Relaxed structures: I-42d CuInTe2(110) on R-3c In5Cl9(01-12)

2 cells of CuInTe2(110) on 1 of In5Cl9(01-12), with [1-10] along [01-1-1]; the film is strained by +3.9% and −1.5% in the plane and −0.3% along its normal. The learned potential PET-MAD placed the film on the substrate, for up to three pairs of terminations. DFT then relaxed up to 6 Å on each side of the interface, with the rest of the substrate held and the rest of the film rigid, and the same atoms of each slab alone.

The interface (54 Cl, 22 Cu, 52 In and 44 Te atoms), relaxed in r2SCAN+rVV10:
172
Lattice="9.1239 0 0 0 12.2152 0 0 0 57.6" pbc="T T F"
Cl 0.396 7.384 6.571
Cl 4.962 10.94 6.564
Cl 6.474 2.187 7.738
Cl 1.913 3.922 7.739
In 6.632 8.28 7.982
In 2.072 10.047 7.983
In 5.692 0.031 8.467
In 1.133 6.077 8.471
Cl 3.312 7.181 8.807
Cl 7.875 11.148 8.799
Cl 3.267 0.923 8.903
Cl 7.826 5.187 8.904
In 9.11 2.188 9.92
In 4.555 3.923 9.925
Cl 0.088 8.067 10.031
Cl 4.651 10.259 10.025
Cl 5.923 0.971 10.997
Cl 1.36 5.137 10.997
Cl 5.976 7.271 11.097
Cl 1.416 11.052 11.094
In 3.532 0.007 11.376
In 8.091 6.101 11.377
Cl 2.777 2.178 12.186
Cl 7.339 3.929 12.186
In 2.823 8.152 12.275
In 7.385 10.171 12.275
Cl 8.586 1.021 13.312
Cl 4.024 5.086 13.312
Cl 8.888 7.129 13.457
Cl 4.326 11.194 13.457
In 5.527 2.044 14.494
In 0.965 4.064 14.494
Cl 5.573 8.286 14.584
Cl 1.011 10.037 14.584
In 0.266 0 15.368
In 4.828 6.108 15.368
Cl 2.378 1.157 15.706
Cl 6.94 4.951 15.706
Cl 2.397 7.082 15.67
Cl 6.959 11.241 15.67
Cl 8.263 1.949 16.74
Cl 3.701 4.159 16.74
In 8.263 8.127 16.74
In 3.701 10.196 16.74
Cl 5.024 1.157 17.775
Cl 0.462 4.951 17.775
Cl 5.006 7.082 17.811
Cl 0.444 11.241 17.811
In 7.136 0 18.113
In 2.575 6.108 18.113
Cl 1.83 8.286 18.897
Cl 6.392 10.037 18.897
In 1.876 2.044 18.987
In 6.438 4.064 18.987
Cl 7.639 7.129 20.024
Cl 3.077 11.194 20.024
Cl 7.941 1.021 20.168
Cl 3.379 5.086 20.168
In 0.279 9.932 21.097
In 4.893 8.436 21.155
Cl 0.085 3.926 21.296
Cl 4.546 2.073 21.471
In 8.39 6.084 22.136
In 3.801 12.095 22.212
Cl 5.963 10.935 22.283
Cl 6.045 5.003 22.377
Cl 1.424 7.149 22.351
Cl 1.474 1.025 22.854
In 2.726 4.344 23.077
Cl 2.561 10.067 23.112
In 7.252 1.863 23.313
Cl 7.208 7.881 23.575
Cl 8.7 5.058 24.624
Cl 8.391 11.349 24.735
Cl 4.099 0.369 24.78
Cl 3.997 6.822 24.823
In 6.223 5.815 24.898
In 1.625 11.753 25.011
Cl 5.636 3.575 25.552
In 5.173 9.77 25.889
Cl 2.145 9.726 26.308
Cl 1.531 1.083 26.987
In 1.016 6.842 27.133
Cl 6.789 7.057 27.053
Te 3.886 4.324 28.728
Te 8.523 10.397 28.747
Te 8.793 4.106 28.775
Te 4.403 10.457 28.954
In 1.902 11.709 29.078
In 6.427 5.489 29.215
Cu 1.694 5.487 29.444
Cu 6.502 11.664 29.583
Te 6.606 1.479 31.032
Te 1.986 7.504 30.961
Cu 4.16 8.974 31.039
In 4.07 2.801 31.087
Cu 8.791 2.939 31.058
In 8.634 8.922 31.117
Te 1.671 1.312 31.239
Te 6.229 7.421 31.247
Te 8.563 4.428 33.146
Te 3.978 10.497 33.13
In 1.87 5.882 33.294
Cu 6.409 5.877 33.3
Cu 1.851 11.983 33.294
In 6.401 11.994 33.281
Te 4.279 4.392 33.424
Te 8.831 10.512 33.437
Te 1.999 1.355 35.327
Te 6.561 7.463 35.327
Cu 4.133 2.838 35.471
In 8.69 2.831 35.476
In 4.128 8.938 35.476
Cu 8.695 8.946 35.471
Te 6.26 1.347 35.62
Te 1.698 7.454 35.62
Te 3.981 4.401 37.519
Te 8.543 10.509 37.519
Cu 1.852 5.89 37.664
In 6.408 5.887 37.66
In 1.846 11.995 37.66
Cu 6.414 11.998 37.664
Te 8.84 4.409 37.809
Te 4.278 10.517 37.809
Te 6.561 1.355 39.706
Te 1.999 7.463 39.706
Cu 8.695 2.838 39.85
Cu 4.133 8.946 39.85
In 4.128 2.831 39.855
In 8.69 8.938 39.855
Te 1.698 1.347 39.999
Te 6.26 7.454 39.999
Te 8.543 4.401 41.898
Te 3.981 10.509 41.898
In 1.846 5.887 42.039
Cu 6.414 5.89 42.043
Cu 1.852 11.998 42.043
In 6.408 11.995 42.039
Te 4.278 4.409 42.188
Te 8.84 10.517 42.188
Te 1.999 1.355 44.085
Te 6.561 7.463 44.085
Cu 4.133 2.838 44.229
In 8.69 2.831 44.234
In 4.128 8.938 44.234
Cu 8.695 8.946 44.229
Te 6.26 1.347 44.378
Te 1.698 7.454 44.378
Te 3.981 4.401 46.277
Te 8.543 10.509 46.277
Cu 1.853 5.89 46.437
In 6.388 5.902 46.418
In 1.826 12.009 46.418
Cu 6.415 11.997 46.437
Te 8.819 4.426 46.564
Te 4.257 10.534 46.564
Te 6.625 1.423 48.428
Te 2.063 7.531 48.428
In 4.162 2.784 48.586
In 8.724 8.892 48.586
Te 1.686 1.399 48.728
Te 6.248 7.507 48.728
Cu 8.736 3.039 48.753
Cu 4.174 9.146 48.753
In 1.68 5.36 50.134
In 6.242 11.467 50.134
Cu 6.415 5.429 50.166
Cu 1.853 11.537 50.166
Te 4.197 4.333 50.922
Te 8.759 10.441 50.922
Te 8.472 4.232 51.012
Te 3.91 10.34 51.012

The strained slab of I-42d CuInTe2(110) alone (22 Cu, 22 In and 44 Te atoms), relaxed in r2SCAN+rVV10:
88
Lattice="9.1239 0 0 0 12.2152 0 0 0 35.84" pbc="T T F"
Te 4.035 4.341 6.843
Te 8.92 4.252 6.794
Te 4.359 10.36 6.794
Te 8.598 10.449 6.843
In 6.561 5.382 7.579
Cu 1.849 5.453 7.596
In 2 11.489 7.579
Cu 6.412 11.56 7.596
Cu 8.663 3.01 9.024
Cu 4.101 9.117 9.024
Te 6.586 1.398 9.053
Te 2.024 7.506 9.053
In 4.106 2.785 9.177
In 8.667 8.893 9.177
Te 1.637 1.408 9.335
Te 6.199 7.515 9.335
Te 8.557 4.424 11.2
Te 3.995 10.532 11.2
Cu 6.411 5.9 11.344
Cu 1.849 12.007 11.344
In 1.873 5.886 11.358
In 6.435 11.994 11.358
Te 4.292 4.398 11.497
Te 8.854 10.506 11.497
Te 2.002 1.359 13.393
Te 6.564 7.466 13.393
Cu 4.136 2.842 13.537
In 8.694 2.834 13.542
In 4.131 8.942 13.542
Cu 8.698 8.949 13.537
Te 6.264 1.35 13.686
Te 1.702 7.458 13.686
Te 3.984 4.404 15.585
Te 8.546 10.512 15.585
Cu 1.855 5.894 15.73
In 6.412 5.891 15.726
In 1.85 11.998 15.726
Cu 6.417 12.002 15.73
Te 8.843 4.413 15.876
Te 4.281 10.52 15.876
Te 6.564 1.359 17.772
Te 2.002 7.466 17.772
In 4.131 2.834 17.921
Cu 8.698 2.842 17.916
Cu 4.136 8.949 17.916
In 8.694 8.942 17.921
Te 1.702 1.35 18.065
Te 6.264 7.458 18.065
Te 8.546 4.404 19.964
Te 3.984 10.512 19.964
In 1.85 5.891 20.105
Cu 6.417 5.894 20.11
Cu 1.855 12.002 20.11
In 6.412 11.998 20.105
Te 4.281 4.413 20.255
Te 8.843 10.52 20.255
Te 2.002 1.359 22.151
Te 6.564 7.466 22.151
Cu 4.136 2.842 22.295
In 8.694 2.834 22.3
In 4.131 8.942 22.3
Cu 8.698 8.949 22.295
Te 6.264 1.35 22.444
Te 1.702 7.458 22.444
Te 3.984 4.404 24.343
Te 8.546 10.512 24.343
Cu 1.856 5.893 24.503
In 6.391 5.905 24.484
In 1.829 12.013 24.484
Cu 6.418 12.001 24.503
Te 8.822 4.429 24.63
Te 4.26 10.537 24.63
Te 6.628 1.427 26.494
Te 2.066 7.535 26.494
In 4.166 2.788 26.652
In 8.728 8.896 26.652
Te 1.689 1.403 26.794
Cu 8.739 3.042 26.819
Te 6.251 7.51 26.794
Cu 4.178 9.15 26.819
In 1.683 5.363 28.201
Cu 6.418 5.433 28.233
Cu 1.856 11.54 28.233
In 6.245 11.471 28.201
Te 4.2 4.337 28.988
Te 8.762 10.444 28.988
Te 8.476 4.236 29.078
Te 3.914 10.343 29.078
